Relaxed structures: R-3m Th3N4(0001) on P63/mmc WSe2(0001)

7 cells of Th3N4(0001) on 9 of WSe2(0001), with [1-540] along [11-20]; the film is strained by −3.4% and −3.4% in the plane and +3.4% along its normal. The learned potential PET-MAD placed the film on the substrate, for up to three pairs of terminations. DFT then relaxed up to 6 Å on each side of the interface, with the rest of the substrate held and the rest of the film rigid, and the same atoms of each slab alone.

The interface (56 N, 72 Se, 42 Th and 36 W atoms), relaxed in r2SCAN+rVV10:
206
Lattice="9.8979 0 0 -4.949 8.5719 0 0 0 57.6" pbc="T T F"
Se 1.656 0.946 7.217
Se 4.955 0.946 7.217
Se 8.255 0.946 7.217
Se 0.006 3.803 7.217
Se 3.306 3.803 7.217
Se 6.605 3.803 7.217
Se -1.643 6.66 7.217
Se 1.656 6.66 7.217
Se 4.955 6.66 7.217
W 0.004 1.898 8.881
W 3.303 1.898 8.881
W 6.602 1.898 8.881
W -1.646 4.755 8.881
W 1.653 4.755 8.881
W 4.953 4.755 8.881
W -3.296 7.613 8.881
W 0.004 7.613 8.881
W 3.303 7.613 8.881
Se 1.654 0.945 10.541
Se 4.953 0.945 10.541
Se 8.252 0.945 10.541
Se 0.004 3.802 10.541
Se 3.303 3.802 10.541
Se 6.603 3.802 10.541
Se -1.646 6.66 10.541
Se 1.653 6.66 10.541
Se 4.953 6.66 10.541
Se 0 1.905 13.857
Se 3.299 1.905 13.857
Se 6.599 1.905 13.857
Se -1.65 4.762 13.857
Se 1.65 4.762 13.857
Se 4.949 4.762 13.857
Se -3.299 7.619 13.857
Se 0 7.619 13.857
Se 3.299 7.619 13.857
W 1.65 0.952 15.523
W 4.949 0.952 15.523
W 8.248 0.952 15.523
W 0 3.81 15.523
W 3.299 3.81 15.523
W 6.599 3.81 15.523
W -1.65 6.667 15.523
W 1.65 6.667 15.523
W 4.949 6.667 15.523
Se 0 1.905 17.19
Se 3.299 1.905 17.19
Se 6.599 1.905 17.19
Se -1.65 4.762 17.19
Se 1.65 4.762 17.19
Se 4.949 4.762 17.19
Se -3.299 7.619 17.19
Se 0 7.619 17.19
Se 3.299 7.619 17.19
Se 1.65 0.952 20.399
Se 4.949 0.952 20.399
Se 8.248 0.952 20.399
Se 0 3.81 20.399
Se 3.299 3.81 20.399
Se 6.599 3.81 20.399
Se -1.65 6.667 20.399
Se 1.65 6.667 20.399
Se 4.949 6.667 20.399
W 0 1.905 22.065
W 3.299 1.905 22.065
W 6.599 1.905 22.065
W -1.65 4.762 22.065
W 1.65 4.762 22.065
W 4.949 4.762 22.065
W -3.299 7.619 22.065
W 0 7.619 22.065
W 3.299 7.619 22.065
Se 1.65 0.952 23.731
Se 4.949 0.952 23.731
Se 8.248 0.952 23.731
Se 0 3.81 23.731
Se 3.299 3.81 23.731
Se 6.599 3.81 23.731
Se -1.65 6.667 23.731
Se 1.65 6.667 23.731
Se 4.949 6.667 23.731
Se 0.004 1.905 27.006
Se 3.293 1.908 27.008
Se 6.601 1.913 27.004
Se -1.651 4.771 27.005
Se 1.639 4.766 26.992
Se 4.947 4.759 26.998
Se -3.291 7.623 27.007
Se 0 7.639 26.999
Se 3.31 7.623 26.99
W 1.649 0.952 28.681
W 4.951 0.97 28.674
W 8.252 0.953 28.666
W -0.007 3.813 28.669
W 3.288 3.815 28.664
W 6.599 3.816 28.672
W -1.64 6.677 28.674
W 1.652 6.678 28.652
W 4.956 6.662 28.662
Se -0.003 1.902 30.345
Se 3.29 1.918 30.349
Se 6.609 1.91 30.34
Se -1.648 4.776 30.342
Se 1.636 4.781 30.322
Se 4.933 4.759 30.331
Se -3.293 7.611 30.346
Se 0.02 7.641 30.333
Se 3.308 7.61 30.318
N 1.492 0.669 33.42
N 5.042 1.882 33.435
N -1.334 3.116 33.422
N 5.738 5.56 33.442
N -0.631 6.768 33.443
N 2.216 4.338 33.466
N 2.903 8.015 33.476
Th 2.92 2.289 34.044
Th -2.75 7.197 34.04
Th -0.622 1.082 34.056
Th 6.45 3.517 34.064
Th 0.084 4.737 34.072
Th 3.625 5.972 34.088
Th 0.78 8.411 34.07
N 3.617 0.252 35.927
N 7.147 1.485 35.935
N 0.779 2.696 35.928
N 4.328 3.929 35.936
N -2.036 5.141 35.931
N 1.492 6.372 35.94
N 5.032 7.596 35.934
Th 1.496 0.661 37.169
Th 5.031 1.887 37.174
Th -1.333 3.108 37.181
Th 2.205 4.333 37.172
Th 5.742 5.56 37.176
Th -0.627 6.781 37.173
Th 2.909 8.01 37.172
N 9.27 1.067 38.43
N 2.907 2.292 38.43
N 6.442 3.516 38.43
N 0.079 4.741 38.43
N 3.614 5.965 38.43
N -2.749 7.19 38.43
N 0.786 8.414 38.43
Th 3.617 0.251 40.307
Th 7.152 1.476 40.307
Th 0.789 2.7 40.307
Th 4.324 3.925 40.307
Th -2.039 5.15 40.307
Th 1.496 6.374 40.307
Th 5.031 7.599 40.307
N 1.494 0.658 40.952
N 5.029 1.883 40.952
N -1.333 3.108 40.952
N 2.201 4.332 40.952
N 5.736 5.557 40.952
N -0.626 6.781 40.952
N 2.908 8.006 40.952
N 3.617 0.249 42.817
N 7.152 1.473 42.817
N 0.789 2.698 42.817
N 4.324 3.922 42.817
N -2.039 5.147 42.817
N 1.496 6.372 42.817
N 5.031 7.596 42.817
Th 1.496 0.657 43.464
Th 5.031 1.881 43.464
Th -1.332 3.106 43.464
Th 2.203 4.33 43.464
Th 5.738 5.555 43.464
Th -0.625 6.779 43.464
Th 2.91 8.004 43.464
N 9.272 1.067 45.337
N 2.909 2.292 45.337
N 6.444 3.516 45.337
N 0.081 4.741 45.337
N 3.616 5.965 45.337
N -2.747 7.19 45.337
N 0.788 8.415 45.337
Th 3.616 0.235 46.589
Th 7.151 1.46 46.589
Th 0.788 2.684 46.589
Th 4.323 3.909 46.589
Th -2.04 5.134 46.589
Th 1.495 6.358 46.589
Th 5.03 7.583 46.589
N 1.496 0.667 47.844
N 5.031 1.891 47.844
N -1.332 3.116 47.844
N 2.203 4.34 47.844
N 5.738 5.565 47.844
N -0.625 6.789 47.844
N 2.91 8.014 47.844
Th 9.279 1.058 49.684
Th 2.916 2.282 49.684
Th 6.451 3.507 49.684
Th 0.088 4.731 49.684
Th 3.623 5.956 49.684
Th -2.74 7.181 49.684
Th 0.795 8.405 49.684
N 3.619 0.241 50.367
N 7.154 1.465 50.367
N 0.792 2.69 50.367
N 4.327 3.914 50.367
N -2.036 5.139 50.367
N 1.499 6.363 50.367
N 5.034 7.588 50.367

The strained slab of R-3m Th3N4(0001) alone (56 N and 42 Th atoms), relaxed in r2SCAN+rVV10:
98
Lattice="9.8979 0 0 -4.949 8.5719 0 0 0 30.24" pbc="T T F"
N 1.498 0.664 6.655
N 5.033 1.888 6.656
N -1.33 3.113 6.656
N 2.205 4.337 6.656
N 5.74 5.562 6.656
N -0.623 6.786 6.656
N 2.912 8.011 6.656
Th 9.276 1.072 7.289
Th 2.913 2.296 7.289
Th 6.448 3.521 7.289
Th 0.085 4.746 7.289
Th 3.62 5.97 7.289
Th -2.743 7.195 7.289
Th 0.792 8.419 7.289
N 3.62 0.256 9.167
N 7.155 1.48 9.167
N 0.792 2.705 9.167
N 4.327 3.929 9.167
N -2.036 5.154 9.167
N 1.499 6.379 9.167
N 5.034 7.603 9.167
Th 1.5 0.664 10.41
Th 5.035 1.889 10.41
Th -1.328 3.114 10.41
Th 2.207 4.338 10.41
Th 5.742 5.563 10.41
Th -0.621 6.787 10.41
Th 2.914 8.012 10.41
N 9.276 1.072 11.663
N 2.913 2.297 11.663
N 6.448 3.522 11.663
N 0.085 4.746 11.663
N 3.62 5.971 11.663
N -2.743 7.195 11.663
N 0.792 8.42 11.663
Th 3.622 0.257 13.541
Th 7.157 1.481 13.541
Th 0.794 2.706 13.541
Th 4.33 3.93 13.541
Th -2.033 5.155 13.541
Th 1.502 6.38 13.541
Th 5.036 7.604 13.541
N 1.5 0.664 14.186
N 5.035 1.889 14.186
N -1.328 3.113 14.186
N 2.207 4.338 14.186
N 5.742 5.562 14.186
N -0.621 6.787 14.186
N 2.914 8.011 14.186
N 3.622 0.254 16.051
N 7.157 1.479 16.051
N 0.794 2.703 16.051
N 4.329 3.928 16.051
N -2.034 5.152 16.051
N 1.501 6.377 16.051
N 5.036 7.602 16.051
Th 1.502 0.662 16.698
Th 5.037 1.887 16.698
Th -1.326 3.111 16.698
Th 2.209 4.336 16.698
Th 5.744 5.56 16.698
Th -0.619 6.785 16.698
Th 2.916 8.009 16.698
N 9.277 1.073 18.571
N 2.914 2.297 18.571
N 6.449 3.522 18.571
N 0.086 4.746 18.571
N 3.621 5.971 18.571
N -2.742 7.195 18.571
N 0.793 8.42 18.571
Th 3.622 0.241 19.823
Th 7.157 1.465 19.823
Th 0.794 2.69 19.823
Th 4.329 3.914 19.823
Th -2.034 5.139 19.823
Th 1.501 6.363 19.823
Th 5.036 7.588 19.823
N 1.501 0.672 21.078
N 5.036 1.897 21.078
N -1.327 3.121 21.078
N 2.208 4.346 21.078
N 5.743 5.57 21.078
N -0.62 6.795 21.078
N 2.915 8.019 21.078
Th -0.614 1.063 22.918
Th 2.922 2.288 22.918
Th 6.457 3.512 22.918
Th 0.094 4.737 22.918
Th 3.628 5.961 22.918
Th -2.734 7.186 22.918
Th 0.801 8.41 22.918
N 3.625 0.246 23.601
N 7.16 1.47 23.601
N 0.797 2.695 23.601
N 4.332 3.92 23.601
N -2.031 5.144 23.601
N 1.504 6.369 23.601
N 5.039 7.593 23.601
